Relaxed structures from a DFT study of gaseous ZrCp(NH2)3; name: triamido(cyclopentadienyl)zirconium

They can include metastable forms and fragments. An ion may have rearranged or come apart. Learned potentials proposed many of the starting structures.

The neutral form of ZrCp(NH2)3 (5 C, 11 H, 3 N and 1 Zr atoms, singlet), relaxed in ωB97X-D3(BJ):
20
pbc="F F F"
Zr 0.419 -0.377 -0.325
C -0.019 1.744 0.909
C -0.352 0.7 1.812
C -1.505 0.04 1.314
C -1.88 0.666 0.103
C -0.961 1.717 -0.152
H 0.82 2.433 1.006
H 0.191 0.444 2.722
H -2.001 -0.816 1.771
H -2.716 0.377 -0.534
H -0.97 2.38 -1.017
N 2.396 0.008 -0.746
H 3.175 -0.18 -0.128
H 2.732 0.542 -1.536
N 0.62 -2.144 0.709
H 1.186 -2.898 0.338
H 0.154 -2.474 1.541
N -0.302 -0.624 -2.236
H 0.173 -1.233 -2.892
H -1.16 -0.305 -2.66

The cation of ZrCp(NH2)3 (5 C, 11 H, 3 N and 1 Zr atoms, charge +1, doublet), relaxed in ωB97X-D3(BJ):
20
pbc="F F F"
Zr 0.561 -0.425 -0.19
C 0.053 1.635 1.094
C -0.535 0.544 1.814
C -1.586 0.021 1.034
C -1.651 0.774 -0.177
C -0.639 1.778 -0.126
H 0.879 2.256 1.444
H -0.23 0.196 2.802
H -2.241 -0.808 1.308
H -2.415 0.676 -0.949
H -0.442 2.528 -0.894
N 2.242 0.402 -0.93
H 3.091 -0.142 -1.064
H 2.464 1.366 -1.147
N 0.859 -2.165 0.78
H 1.705 -2.713 0.643
H 0.322 -2.615 1.511
N -0.593 -1.008 -2
H -1.264 -1.776 -2.056
H -0.579 -0.522 -2.898

The anion of ZrCp(NH2)3 (5 C, 11 H, 3 N and 1 Zr atoms, charge -1, doublet), relaxed in ωB97X-D3(BJ):
20
pbc="F F F"
Zr 0.326 -0.373 -0.336
C -0.003 0.971 1.889
C -0.979 -0.056 1.857
C -1.859 0.183 0.766
C -1.396 1.368 0.112
C -0.252 1.849 0.809
H 0.835 1.036 2.585
H -1.023 -0.913 2.532
H -2.739 -0.403 0.499
H -1.823 1.808 -0.79
H 0.343 2.722 0.536
N 1.563 0.625 -1.773
H 1.468 0.526 -2.78
H 2.275 1.322 -1.598
N 1.428 -1.808 0.796
H 2.066 -2.468 0.369
H 1.492 -1.912 1.799
N -0.437 -1.324 -2.09
H -0.074 -1.181 -3.029
H -1.212 -1.972 -2.153
